Relaxed structures from a DFT study of a regular Ga-O bond near the interface of amorphous HfO2 on amorphous InGa3Zn2O8

They can include metastable forms and reference structures, such as a clean host or a free molecule. Learned potentials proposed many of the starting structures, and made any amorphous part.

A reaction's end (Ga30H2Hf40In10O160Zn20), relaxed in HSE06:
262
Lattice="11 0 0 0 11 0 0 0 25.96" pbc="T T T"
O 8.18 1.509 0.012
O 6.237 8.38 0.026
Ga 0.856 4.84 0.146
O 0.856 1.448 0.458
Ga 1.778 9.386 0.573
O 4.276 0.01 0.673
O 4.491 5.763 0.742
O 10.263 5.846 0.928
O 0.434 8.133 0.859
O 3.413 8.478 0.909
Zn 4.753 1.908 1.02
In 9.784 2.505 1.184
O 7.717 9.979 1.269
O 1.811 5.516 1.636
Zn 7.293 0.858 1.684
O 7.168 5.859 1.708
Zn 7.05 7.977 1.794
In 9.772 9.781 1.832
O 1.029 10.392 1.967
Zn 5.683 4.592 2.074
Ga 4.483 9.793 2.097
Ga 1.456 1.314 2.211
O 6.197 2.645 2.168
Ga 0.501 6.775 2.242
O 3.19 2.067 2.264
In 3.456 6.78 2.447
O 8.974 7.78 2.373
O 9.379 0.858 2.459
O 0.586 3.047 2.459
O 8.892 3.761 2.601
Ga 8.873 5.646 2.556
Zn 2.605 3.88 2.724
O 5.204 8.097 2.865
O 5.782 0.058 2.982
O 1.716 7.852 3.127
O 4.218 4.946 3.383
O 10.585 5.827 3.547
O 3.335 10.187 3.483
Zn 7.517 2.895 3.629
Zn 4.08 1.021 3.75
Ga 1.505 9.653 3.73
Ga 0.15 4.109 3.932
O 10.277 9.64 3.981
O 1.172 0.757 4.108
O 8.181 6.056 4.326
In 10.084 0.797 4.5
In 9.033 7.966 4.515
Ga 6.747 10.65 4.469
O 1.888 4.329 4.589
Ga 5.418 7.881 4.719
O 7.076 8.884 4.692
O 8.025 0.963 4.942
O 3.472 6.935 4.889
O 10.248 2.972 5.058
O 6.593 3.574 5.123
Ga 3.462 5.092 5.175
O 3.677 1.955 5.324
Ga 7.206 5.201 5.576
O 1.596 9.3 5.584
O 5.883 6.444 5.727
O 5.866 0.242 5.971
In 1.894 1.242 6.046
Ga 2.756 8.046 6.144
Zn 5.051 2.922 6.199
O 4.568 8.705 6.351
O 9.724 7.904 6.465
O 10.794 0.327 6.565
Zn 0.005 9.325 6.696
Ga 7.441 1.108 6.762
Ga 10.44 3.401 6.824
O 4.064 4.552 6.848
Ga 4.739 10.391 7.115
O 1.038 2.632 7.339
O 10.539 5.148 7.301
O 7.942 5.192 7.29
Zn 5.652 7.246 7.424
O 3.019 10.994 7.397
O 6.316 2.321 7.583
O 9.078 2.33 7.583
Ga 9.12 6.617 7.63
O 2.049 7.434 7.72
O 8.297 10.766 7.785
Ga 9.902 0.652 8.2
O 7.401 7.653 8.231
Zn 0.928 5.9 8.281
O 5.776 10.402 8.611
In 7.68 3.61 8.687
O 0.412 9.804 8.67
Ga 4.204 4.676 8.782
O 4.546 6.665 8.9
Ga 7.444 9.419 8.853
Ga 2.201 10.336 8.915
Zn 1.783 2.658 9.034
Zn 5.474 1.538 9.193
O 3.774 2.879 9.158
O 10.199 6.898 9.219
Ga 2.853 7.393 9.458
O 6.008 4.641 9.568
O 2.374 5.464 9.601
O 3.457 9.179 9.598
O 1.957 0.779 9.981
O 9.905 0.992 10.031
Ga 10.723 8.689 10.017
O 7.179 2.059 10.1
O 8.947 9.324 10.123
In 6.323 6.644 10.195
O 8.866 4.161 10.446
O 6.426 8.835 10.48
O 1.34 7.827 10.605
Ga 9.556 5.867 10.683
Ga 4.868 9.888 10.682
O 4.833 0.707 10.783
O 1.122 3.151 10.767
Ga 8.313 0.941 11.015
Zn 0.483 0.446 11.134
In 3.319 1.997 11.213
O 8.147 6.859 11.168
Ga 1.844 4.807 11.408
Zn 7.257 3.478 11.573
O 3.534 4.017 11.699
O 10.976 5.326 11.695
Ga 7.954 8.811 11.674
O 0.09 9.597 11.849
O 5.093 6.669 11.874
In 10.292 3.145 12.041
O 7.698 10.688 12.204
O 4.533 9.374 12.393
O 8.378 2.1 12.502
Ga 4.731 5.053 12.53
Ga 1.138 8.031 12.494
O -0.001 1.288 12.82
O 2.111 6.316 12.82
O 2.824 0.948 12.928
O 6.226 4.109 12.978
Zn 5.702 8.056 13.191
O 1.278 3.717 13.343
O 10.598 7.406 13.412
O 7.607 8.247 13.361
Zn 10.395 10.412 13.466
Zn 3.458 10.219 13.629
O 9.71 4.198 13.812
Hf 0.255 5.518 13.873
Hf 7.425 0.792 14.089
Hf 1.573 1.937 14.105
O 2.114 8.611 14.053
O 4.303 5.235 14.374
Zn 8.925 7.462 14.525
O 5.74 2.013 14.711
Hf 3.185 6.918 14.707
O 8.935 10.672 14.727
Hf 5.739 4.004 15.045
O 4.926 7.929 14.966
O 0.541 10.782 15.059
O 8.485 2.121 15.335
O 6.134 10.606 15.267
O 1.665 5.675 15.363
O 3.041 2.433 15.499
O 3.304 10.573 15.528
O 7.33 5.04 15.595
O 10.082 5.935 15.618
O 0.415 2.179 15.761
Hf 9.139 4.076 15.81
Hf 9.953 0.836 16.105
Hf 4.613 0.972 16.112
O 7.96 7.873 16.153
Hf 1.579 9.443 16.151
Hf 6.17 8.844 16.425
O 2.714 7.668 16.595
O 0.002 8.094 16.707
O 5.414 3.933 17.029
O 10.961 4.1 17.058
Hf 0.682 6.185 17.078
Hf 1.836 2.972 17.153
O 10.111 10.366 17.494
O 5.96 1.194 17.608
O 5.489 7.173 17.55
O 8.448 4.26 17.72
Hf 9.139 8.475 17.737
Hf 6.852 5.606 17.8
O 9.533 1.817 17.881
O 3.509 1.857 17.882
O 4.946 9.698 17.911
O 7.493 9.673 17.893
O 2.164 10.06 17.895
O 2.177 4.815 18.003
Hf 3.685 8.066 18.433
O 1.063 1.749 18.549
O 8.243 6.828 18.681
Hf 5.288 2.821 18.797
Hf 10.061 3.63 18.904
O 10.755 5.745 18.911
O 1.659 7.497 18.986
Hf 10.073 0.398 19.246
Hf 6.407 10.914 19.201
Hf 2.687 0.476 19.305
O 6.082 4.747 19.413
O 10.134 8.414 19.54
O 3.83 6.426 19.654
O 6.92 2.081 19.802
Hf 1.777 5.604 19.914
O 4.641 0.913 19.977
O 3.275 9.4 20.089
O 8.358 10.785 20.105
O 0.783 10.769 20.164
O 0.74 3.873 20.308
O 8.869 4.502 20.282
O 9.883 2.055 20.447
O 4.2 3.421 20.424
Hf 9.458 6.483 20.443
Hf 0.962 8.755 20.503
O 6.136 9.723 20.903
O 2.393 1.58 21.104
Hf 4.735 5.308 21.16
Hf 7.598 3.242 21.288
O 0.404 6.776 21.266
O 8.058 7.662 21.328
Hf 0.584 2.241 21.507
O 2.655 5.58 21.737
Hf 8.087 9.609 21.785
Hf 4.378 9.036 21.866
O 10.259 9.457 21.91
Hf 4.225 1.988 21.985
O 6.628 4.895 21.97
O 5.274 7.161 21.997
O 2.282 8.425 22.131
O 6.223 2.143 22.515
O 9.123 5.704 22.503
O 4.259 10.951 22.534
O 8.703 2.756 22.922
O 4.239 3.957 22.884
Hf 7.211 6.66 22.944
O 0.485 3.422 23.109
Hf 1.625 6.758 23.058
O 0.517 0.882 23.166
O 7.081 8.71 23.424
O 8.642 10.708 23.474
Hf 10.667 10.134 23.714
Hf 9.681 4.313 23.816
O 3.201 1.707 24.009
O 0.353 8.203 23.974
O 4.244 8.921 24.021
Hf 7.073 2.246 24.431
O 3.081 6.355 24.403
O 0.286 5.769 24.479
O 5.758 5.974 24.465
Hf 1.317 2.156 24.649
Hf 3.937 10.856 24.569
O 6.104 0.309 24.731
O 8.402 6.748 24.743
Hf 4.137 4.49 24.752
O 7.981 4.04 24.919
H 9.777 0.74 25.028
O 1.916 10.318 24.974
Hf 7.463 9.858 25.099
H 10.44 0.618 25.369
O 5.399 3.025 25.423
O 2.32 3.838 25.415
Hf 10.177 7.345 25.373
Hf 4.586 7.452 25.364
O 10.655 3.469 25.526
O 9.55 9.356 25.465
Zn 7.218 5.553 25.797

A reaction's end (Ga30H2Hf40In10O160Zn20), relaxed in HSE06:
262
Lattice="11 0 0 0 11 0 0 0 25.96" pbc="T T T"
Ga 0.954 4.843 0.117
O 0.666 1.341 0.496
Ga 2.131 9.493 0.525
O 4.577 5.686 0.67
O 0.65 8.278 0.7
O 4.421 10.949 0.707
O 3.592 8.38 0.81
O 10.386 6.033 0.95
Zn 4.779 1.921 0.997
H 0.082 9.028 1.044
In 9.809 2.435 1.166
O 7.46 10 1.246
H 10.659 10.283 1.217
Zn 7.22 0.963 1.611
O 1.873 5.509 1.617
O 7.226 5.802 1.7
Zn 7.01 7.835 1.758
O 1.788 10.444 2.034
O 6.248 2.683 2.123
Zn 5.726 4.573 2.105
Ga 1.521 1.298 2.199
Ga 4.713 9.84 2.188
In 9.308 9.933 2.178
O 3.257 2.062 2.263
Ga 0.588 6.751 2.28
In 3.549 6.758 2.313
O 0.66 3.005 2.483
O 8.877 7.801 2.479
O 9.025 3.82 2.589
Ga 8.908 5.689 2.613
O 9.054 1.102 2.674
Zn 2.642 3.864 2.758
O 5.268 8.062 2.832
O 1.815 7.88 3.025
O 5.88 0.174 3.061
O 4.238 4.988 3.373
Zn 7.666 2.845 3.603
O 10.638 5.842 3.562
Ga 1.889 9.662 3.737
Zn 4.178 1.057 3.783
O 3.722 10.048 3.79
Ga 0.147 4.098 3.908
O 1.157 0.678 4.115
O 9.792 9.788 4.226
O 8.222 6.01 4.384
In 10.053 0.863 4.616
O 1.897 4.361 4.579
In 8.818 7.978 4.647
Ga 6.757 10.723 4.594
Ga 5.276 7.941 4.74
O 6.916 8.935 4.808
O 3.451 6.981 4.913
O 6.583 3.57 5.024
O 8.001 1.024 5.117
O 10.262 2.999 5.088
Ga 3.468 5.13 5.167
O 3.655 2.026 5.294
O 1.528 9.221 5.516
Ga 7.15 5.182 5.571
O 5.877 6.482 5.692
In 1.891 1.301 6.036
O 5.806 0.299 6.064
Zn 5.078 2.936 6.166
Ga 2.708 8.039 6.208
O 9.672 7.908 6.527
O 4.502 8.69 6.46
O 10.825 0.374 6.628
Zn 10.924 9.369 6.613
O 4.095 4.578 6.832
Ga 7.409 1.124 6.884
Ga 10.429 3.418 6.863
Ga 4.694 10.387 7.167
O 1.07 2.715 7.321
O 7.882 5.2 7.296
O 10.484 5.157 7.366
Zn 5.64 7.226 7.416
O 2.959 10.991 7.372
O 6.298 2.39 7.615
O 9.098 2.341 7.655
Ga 9.082 6.605 7.669
O 1.985 7.442 7.762
O 8.286 10.775 7.863
Ga 9.911 0.636 8.263
Zn 0.878 5.91 8.342
O 7.365 7.649 8.27
In 7.683 3.637 8.717
O 0.347 9.82 8.671
O 5.748 10.425 8.66
Ga 4.202 4.686 8.774
O 4.52 6.662 8.902
Ga 7.418 9.418 8.893
Ga 2.142 10.339 8.897
Zn 1.763 2.669 9.036
Zn 5.443 1.596 9.222
O 3.754 2.898 9.158
O 10.162 6.905 9.262
Ga 2.837 7.402 9.474
O 5.992 4.647 9.599
O 2.35 5.474 9.619
O 3.425 9.2 9.574
O 1.926 0.785 9.966
Ga 10.695 8.694 10.025
O 9.9 1.002 10.087
O 7.171 2.062 10.11
In 6.297 6.655 10.203
O 8.922 9.324 10.157
O 8.854 4.168 10.478
O 6.399 8.841 10.504
O 1.322 7.843 10.612
Ga 9.53 5.878 10.728
Ga 4.843 9.918 10.658
O 4.808 0.738 10.802
O 1.121 3.146 10.781
Ga 8.292 0.94 11.035
Zn 0.489 0.442 11.169
In 3.278 2.008 11.217
O 8.111 6.857 11.204
Ga 1.835 4.816 11.41
Zn 7.237 3.477 11.583
O 3.516 4.018 11.714
O 10.968 5.319 11.7
Ga 7.927 8.811 11.698
O 5.05 6.68 11.871
O 0.073 9.601 11.864
In 10.274 3.138 12.037
O 7.673 10.69 12.223
O 4.49 9.382 12.365
O 8.349 2.101 12.522
Ga 4.716 5.06 12.527
Ga 1.117 8.036 12.497
O 10.968 1.292 12.843
O 2.093 6.319 12.82
O 2.774 0.933 12.912
O 6.216 4.129 12.98
Zn 5.664 8.076 13.17
O 1.263 3.713 13.358
O 10.571 7.397 13.397
O 7.568 8.255 13.384
Zn 10.361 10.406 13.475
Zn 3.428 10.216 13.616
O 9.694 4.201 13.802
Hf 0.246 5.514 13.872
Hf 7.412 0.798 14.092
Hf 1.555 1.934 14.109
O 2.094 8.61 14.052
O 4.289 5.238 14.373
Zn 8.907 7.452 14.512
O 5.73 2.015 14.699
Hf 3.173 6.92 14.696
O 8.909 10.663 14.743
Hf 5.724 4.006 15.036
O 4.91 7.937 14.954
O 0.509 10.758 15.06
O 8.483 2.119 15.343
O 6.109 10.606 15.256
O 1.662 5.675 15.359
O 3.04 2.436 15.486
O 3.279 10.579 15.514
O 7.319 5.041 15.591
O 10.079 5.932 15.614
O 0.422 2.142 15.782
Hf 9.129 4.075 15.798
Hf 9.938 0.821 16.114
Hf 4.597 0.968 16.096
O 7.958 7.863 16.144
Hf 1.569 9.444 16.15
Hf 6.171 8.84 16.398
O 2.713 7.671 16.586
O 10.998 8.088 16.699
O 5.402 3.922 17.014
O 10.963 4.09 17.035
Hf 1.838 2.961 17.146
Hf 0.682 6.182 17.067
O 5.494 7.167 17.531
O 10.111 10.361 17.51
O 5.949 1.189 17.587
O 8.451 4.242 17.703
Hf 9.139 8.471 17.723
Hf 6.864 5.601 17.779
O 3.495 1.84 17.87
O 9.528 1.801 17.894
O 4.943 9.691 17.886
O 7.488 9.673 17.868
O 2.135 10.088 17.89
O 2.184 4.795 17.997
Hf 3.703 8.052 18.411
O 1.05 1.777 18.578
O 8.262 6.814 18.651
Hf 5.285 2.82 18.777
Hf 10.079 3.608 18.887
O 10.78 5.717 18.9
O 1.673 7.473 18.955
Hf 6.398 10.911 19.167
Hf 10.072 0.39 19.263
Hf 2.666 0.483 19.313
O 6.065 4.748 19.382
O 10.158 8.39 19.514
O 3.846 6.432 19.649
O 6.918 2.069 19.773
Hf 1.797 5.58 19.9
O 4.629 0.914 19.963
O 3.268 9.394 20.058
O 8.344 10.769 20.079
O 8.861 4.485 20.221
O 0.778 10.75 20.179
O 0.727 3.874 20.35
O 4.171 3.42 20.384
Hf 9.488 6.455 20.413
O 9.866 2.049 20.473
Hf 0.992 8.728 20.46
O 6.123 9.689 20.861
O 2.365 1.571 21.143
Hf 4.767 5.292 21.134
O 0.442 6.775 21.243
Hf 7.657 3.195 21.262
O 8.056 7.615 21.272
Hf 0.568 2.265 21.557
O 2.679 5.552 21.715
Hf 8.047 9.567 21.741
Hf 4.379 9.012 21.841
Hf 4.24 1.996 21.948
O 6.674 4.859 21.913
O 10.206 9.423 21.873
O 5.289 7.134 22.003
O 2.329 8.404 22.098
O 9.189 5.648 22.417
O 6.264 2.119 22.478
O 4.278 10.945 22.486
O 4.288 3.946 22.839
O 8.755 2.772 22.921
Hf 7.27 6.587 22.896
Hf 1.682 6.742 23.03
O 0.518 3.393 23.184
O 0.4 0.876 23.269
O 7.153 8.625 23.407
O 8.579 10.746 23.398
Hf 10.549 10.105 23.653
Hf 9.691 4.346 23.868
O 0.411 8.226 23.918
O 3.224 1.732 23.971
O 4.311 8.938 24.001
Hf 7.196 2.143 24.372
O 5.843 5.862 24.405
O 3.149 6.298 24.359
O 0.373 5.768 24.461
Hf 4.06 10.911 24.512
O 6.141 0.289 24.663
Hf 1.319 2.066 24.708
Hf 4.194 4.399 24.733
O 8.567 6.453 24.658
O 8.045 3.903 25.001
O 2.09 10.483 24.983
Hf 7.471 9.817 25.081
Hf 4.688 7.397 25.246
Hf 10.226 7.336 25.291
O 9.45 9.22 25.261
O 5.459 2.927 25.358
O 2.377 3.755 25.458
O 10.707 3.521 25.582
Zn 7.239 5.446 25.791
O 8.309 1.336 25.901
O 6.411 8.186 25.877
